Relaxed structures: Fddd TiGe2(010) on I4/mmm TiH2(112)

5 cells of TiGe2(010) on 8 of TiH2(112), with [001] along [1-10]; the film is strained by +3.4% and −2.0% in the plane and −0.5% along its normal. The learned potential PET-MAD placed the film on the substrate, for up to three pairs of terminations. DFT then relaxed up to 6 Å on each side of the interface, with the rest of the substrate held and the rest of the film rigid, and the same atoms of each slab alone.

The interface (60 Ge, 112 H and 86 Ti atoms), relaxed in r2SCAN+rVV10:
258
Lattice="0 9.0337 0 -12.2918 -4.5169 0 0 0 35.84" pbc="T T F"
H -10.23 -3.435 6.506
H -10.228 -1.088 6.508
H -7.155 -1.088 6.508
H -4.082 -1.088 6.508
H -10.23 1.082 6.506
H -7.157 1.082 6.506
H -4.085 1.082 6.506
H -1.012 1.082 6.506
H -10.228 3.428 6.508
H -7.155 3.428 6.508
H -4.082 3.428 6.508
H -1.009 3.429 6.508
H -7.157 5.599 6.506
H -4.085 5.599 6.506
H -1.012 5.599 6.506
H -1.009 7.945 6.508
Ti -11.761 -0.002 6.921
Ti -8.688 -0.002 6.921
Ti -5.615 -0.002 6.921
Ti -2.542 -0.002 6.921
Ti -11.761 4.515 6.921
Ti -8.688 4.515 6.921
Ti -5.615 4.515 6.921
Ti -2.542 4.515 6.921
Ti -10.251 -2.26 8.065
Ti -7.178 -2.26 8.065
Ti -10.251 2.256 8.065
Ti -7.178 2.257 8.065
Ti -4.105 2.257 8.065
Ti -1.032 2.256 8.065
Ti -4.105 6.773 8.065
Ti -1.032 6.773 8.065
H -11.787 -3.317 8.22
H -11.787 -1.203 8.22
H -8.714 -1.203 8.22
H -5.641 -1.203 8.22
H -11.787 1.2 8.22
H -8.714 1.199 8.22
H -5.641 1.199 8.22
H -2.568 1.2 8.22
H -11.787 3.314 8.22
H -8.714 3.314 8.22
H -5.641 3.314 8.22
H -2.568 3.314 8.22
H -8.714 5.716 8.22
H -5.641 5.716 8.22
H -2.568 5.716 8.22
H -2.568 7.83 8.22
H -10.297 -3.375 9.646
H -10.298 -1.147 9.646
H -7.225 -1.148 9.646
H -4.152 -1.147 9.646
H -10.297 1.142 9.646
H -7.224 1.142 9.646
H -4.151 1.142 9.646
H -1.078 1.142 9.646
H -10.298 3.369 9.646
H -7.225 3.369 9.646
H -4.152 3.369 9.646
H -1.079 3.369 9.646
H -7.224 5.659 9.646
H -4.151 5.659 9.646
H -1.078 5.659 9.646
H -1.079 7.886 9.646
Ti -11.831 0 9.673
Ti -8.758 0 9.673
Ti -5.686 0 9.673
Ti -2.613 0 9.673
Ti -11.831 4.516 9.673
Ti -8.758 4.516 9.673
Ti -5.686 4.516 9.673
Ti -2.613 4.516 9.673
H -11.922 -3.388 11.173
Ti -10.385 -2.258 11.173
Ti -7.312 -2.258 11.173
H -11.922 -1.129 11.173
H -8.849 -1.129 11.173
H -5.776 -1.129 11.173
H -11.922 1.129 11.173
H -8.849 1.129 11.173
H -5.776 1.129 11.173
H -2.703 1.129 11.173
Ti -10.385 2.258 11.173
Ti -7.312 2.258 11.173
Ti -4.239 2.258 11.173
Ti -1.166 2.258 11.173
H -11.922 3.388 11.173
H -8.849 3.388 11.173
H -5.776 3.388 11.173
H -2.703 3.388 11.173
H -8.849 5.646 11.173
H -5.776 5.646 11.173
H -2.703 5.646 11.173
Ti -4.239 6.775 11.173
Ti -1.166 6.775 11.173
H -2.703 7.904 11.173
H -10.433 -3.385 12.718
H -10.434 -1.137 12.717
H -7.362 -1.127 12.717
H -4.295 -1.135 12.724
Ti -11.972 0 12.685
Ti -8.907 0.003 12.686
Ti -5.831 0.001 12.696
Ti -2.758 -0.001 12.684
H -10.436 1.136 12.711
H -7.357 1.137 12.727
H -4.29 1.13 12.715
H -1.216 1.137 12.717
H -10.432 3.392 12.711
H -7.362 3.379 12.727
H -4.289 3.386 12.715
H -1.218 3.385 12.717
Ti -11.982 4.518 12.685
Ti -8.896 4.522 12.695
Ti -5.833 4.519 12.689
Ti -2.766 4.513 12.693
H -1.219 5.643 12.709
H -7.362 5.652 12.716
H -4.288 5.655 12.726
H -1.215 7.9 12.71
H -11.999 -3.354 14.237
H -12 -1.163 14.233
H -8.93 -1.138 14.234
H -11.995 1.135 14.235
H -2.78 1.144 14.229
H -8.927 1.181 14.221
H -12.005 3.388 14.24
H -5.841 3.362 14.236
H -5.868 5.677 14.237
H -2.781 7.853 14.215
Ti -10.441 -2.271 14.29
Ti -7.417 -2.25 14.289
H -5.859 -1.113 14.278
H -5.849 1.121 14.277
Ti -10.492 2.277 14.276
Ti -7.376 2.255 14.297
Ti -4.302 2.259 14.286
Ti -1.277 2.272 14.289
H -8.925 3.386 14.272
H -2.782 3.406 14.271
H -8.925 5.635 14.27
H -2.783 5.652 14.271
Ti -4.343 6.783 14.294
Ti -1.224 6.761 14.273
H -7.446 -1.04 15.688
Ti -12.053 -0.061 15.731
Ti -2.797 -0.066 15.688
Ti -8.939 0.071 15.701
H -4.281 1.049 15.684
Ti -5.867 4.519 15.72
Ti -11.974 4.584 15.745
H -10.43 -3.388 15.816
H -10.447 -1.099 15.805
H -4.337 -1.12 15.84
H -10.533 1.117 15.781
H -7.396 1.129 15.845
H -1.287 1.105 15.807
H -10.537 3.408 15.758
H -4.273 3.439 15.754
H -1.301 3.396 15.81
Ti -8.989 4.463 15.832
Ti -2.745 4.584 15.835
H -7.452 5.603 15.756
H -4.338 5.641 15.849
H -1.189 5.634 15.759
H -1.198 7.924 15.775
Ti -5.869 0.007 15.906
H -7.394 3.401 15.852
Ge -6.415 -2.105 17.498
Ge -5.298 2.12 17.5
Ge -9.294 2.304 17.546
Ge -2.42 6.753 17.541
Ge -12.002 -2.245 17.555
Ti -3.579 -0.02 18.418
Ti -8.118 0.051 18.416
Ti -0.99 4.506 18.356
Ti -10.714 4.559 18.357
Ge -9.36 -2.2 18.497
Ge -2.34 2.233 18.512
Ge -12.001 2.277 18.542
Ti -5.847 4.53 18.532
Ge -7.162 2.341 19.184
Ge -4.543 6.727 19.182
Ge -10.721 0.011 19.462
Ge -0.978 0.021 19.467
Ge -3.362 4.473 19.593
Ge -8.339 4.594 19.59
Ge -5.85 0.014 19.798
Ti -11.995 -2.242 20.324
Ti -7.086 -2.257 20.389
Ti -9.569 2.276 20.397
Ti -4.614 2.286 20.389
Ti -2.13 6.79 20.396
Ge -10.801 4.536 21.096
Ge -0.897 4.53 21.095
Ge -8.363 -0.018 21.155
Ge -3.337 0.048 21.158
Ge -5.849 4.531 21.228
Ge -9.566 -2.263 21.763
Ge -11.995 2.275 21.761
Ge -7.099 2.254 21.847
Ge -2.133 2.296 21.761
Ge -4.6 6.81 21.847
Ti -10.77 0.019 22.488
Ti -0.929 0.013 22.488
Ti -8.322 4.543 22.507
Ti -3.377 4.521 22.507
Ti -5.85 0.015 22.555
Ge -11.994 -2.244 23.29
Ge -7.078 -2.244 23.29
Ge -9.536 2.273 23.29
Ge -4.619 2.273 23.29
Ge -2.161 6.789 23.29
Ge -8.306 0.014 23.949
Ge -3.39 0.014 23.949
Ge -10.765 4.531 23.949
Ge -5.848 4.531 23.949
Ge -0.931 4.531 23.949
Ti -9.538 -2.239 24.707
Ti -11.996 2.277 24.707
Ti -7.079 2.277 24.707
Ti -2.163 2.277 24.707
Ti -4.621 6.794 24.707
Ge -10.771 0.015 25.47
Ge -5.854 0.015 25.47
Ge -0.937 0.015 25.47
Ge -8.312 4.532 25.47
Ge -3.396 4.532 25.47
Ge -11.995 -2.242 26.043
Ge -7.078 -2.242 26.043
Ge -9.537 2.275 26.043
Ge -4.62 2.275 26.043
Ge -2.162 6.792 26.043
Ti -8.31 0.016 26.729
Ti -3.394 0.016 26.729
Ti -10.769 4.533 26.729
Ti -5.852 4.533 26.729
Ti -0.935 4.533 26.729
Ge -9.535 -2.247 27.705
Ge -11.993 2.27 27.705
Ge -7.076 2.27 27.705
Ge -2.16 2.27 27.705
Ge -4.618 6.786 27.705
Ge -10.76 0.014 28.244
Ge -5.843 0.014 28.244
Ge -0.926 0.015 28.244
Ge -8.301 4.531 28.244
Ge -3.385 4.531 28.244
Ti -11.991 -2.242 28.795
Ti -7.074 -2.242 28.795
Ti -9.533 2.275 28.795
Ti -4.616 2.275 28.795
Ti -2.157 6.791 28.795
Ge -8.298 0.02 29.497
Ge -3.381 0.02 29.497
Ge -10.756 4.537 29.497
Ge -5.839 4.537 29.497
Ge -0.923 4.537 29.497

The strained slab of Fddd TiGe2(010) alone (60 Ge and 30 Ti atoms), relaxed in r2SCAN+rVV10:
90
Lattice="0 9.0337 0 -12.2918 -4.5169 0 0 0 25.6" pbc="T T F"
Ge -11.985 -2.229 6.82
Ge -7.068 -2.229 6.82
Ge -9.527 2.288 6.819
Ge -4.61 2.288 6.82
Ge -2.151 6.805 6.82
Ti -8.303 0.027 7.559
Ti -3.386 0.027 7.56
Ti -10.76 4.543 7.559
Ti -5.844 4.544 7.56
Ti -0.927 4.544 7.56
Ge -9.527 -2.235 8.043
Ge -11.985 2.282 8.042
Ge -7.068 2.281 8.041
Ge -2.152 2.282 8.042
Ge -4.61 6.799 8.041
Ge -10.76 0.021 8.657
Ge -5.843 0.021 8.657
Ge -0.926 0.021 8.657
Ge -8.302 4.537 8.656
Ge -3.385 4.538 8.658
Ti -11.989 -2.237 9.63
Ti -7.072 -2.237 9.631
Ti -9.53 2.28 9.63
Ti -4.613 2.28 9.631
Ti -2.155 6.797 9.63
Ge -8.3 0.023 10.32
Ge -3.384 0.022 10.32
Ge -10.758 4.539 10.32
Ge -5.842 4.539 10.32
Ge -0.925 4.539 10.32
Ge -9.53 -2.236 10.928
Ge -11.988 2.28 10.928
Ge -7.071 2.28 10.929
Ge -2.154 2.28 10.929
Ge -4.613 6.797 10.929
Ti -10.761 0.02 11.648
Ti -5.844 0.02 11.648
Ti -0.927 0.02 11.648
Ti -8.302 4.537 11.648
Ti -3.385 4.536 11.648
Ge -11.988 -2.242 12.473
Ge -7.072 -2.242 12.473
Ge -9.53 2.275 12.473
Ge -4.613 2.275 12.473
Ge -2.155 6.792 12.473
Ge -8.3 0.017 13.132
Ge -3.384 0.017 13.132
Ge -10.759 4.534 13.132
Ge -5.842 4.534 13.132
Ge -0.925 4.534 13.132
Ti -9.532 -2.237 13.89
Ti -11.99 2.28 13.89
Ti -7.073 2.28 13.89
Ti -2.157 2.28 13.89
Ti -4.615 6.797 13.89
Ge -10.765 0.018 14.653
Ge -5.848 0.018 14.653
Ge -0.931 0.018 14.653
Ge -8.306 4.535 14.653
Ge -3.39 4.535 14.653
Ge -11.989 -2.24 15.226
Ge -7.072 -2.24 15.226
Ge -9.531 2.277 15.226
Ge -4.614 2.277 15.226
Ge -2.156 6.794 15.226
Ti -8.304 0.019 15.912
Ti -3.388 0.019 15.912
Ti -10.763 4.536 15.912
Ti -5.846 4.535 15.912
Ti -0.929 4.535 15.912
Ge -9.529 -2.245 16.887
Ge -11.987 2.272 16.887
Ge -7.07 2.272 16.887
Ge -2.154 2.272 16.887
Ge -4.612 6.789 16.887
Ge -10.754 0.017 17.427
Ge -5.837 0.017 17.427
Ge -0.92 0.017 17.427
Ge -8.295 4.534 17.427
Ge -3.378 4.534 17.427
Ti -11.985 -2.24 17.978
Ti -7.068 -2.24 17.978
Ti -9.527 2.277 17.978
Ti -4.61 2.277 17.978
Ti -2.151 6.794 17.978
Ge -8.292 0.022 18.68
Ge -3.375 0.022 18.68
Ge -10.75 4.539 18.68
Ge -5.833 4.539 18.68
Ge -0.917 4.539 18.68
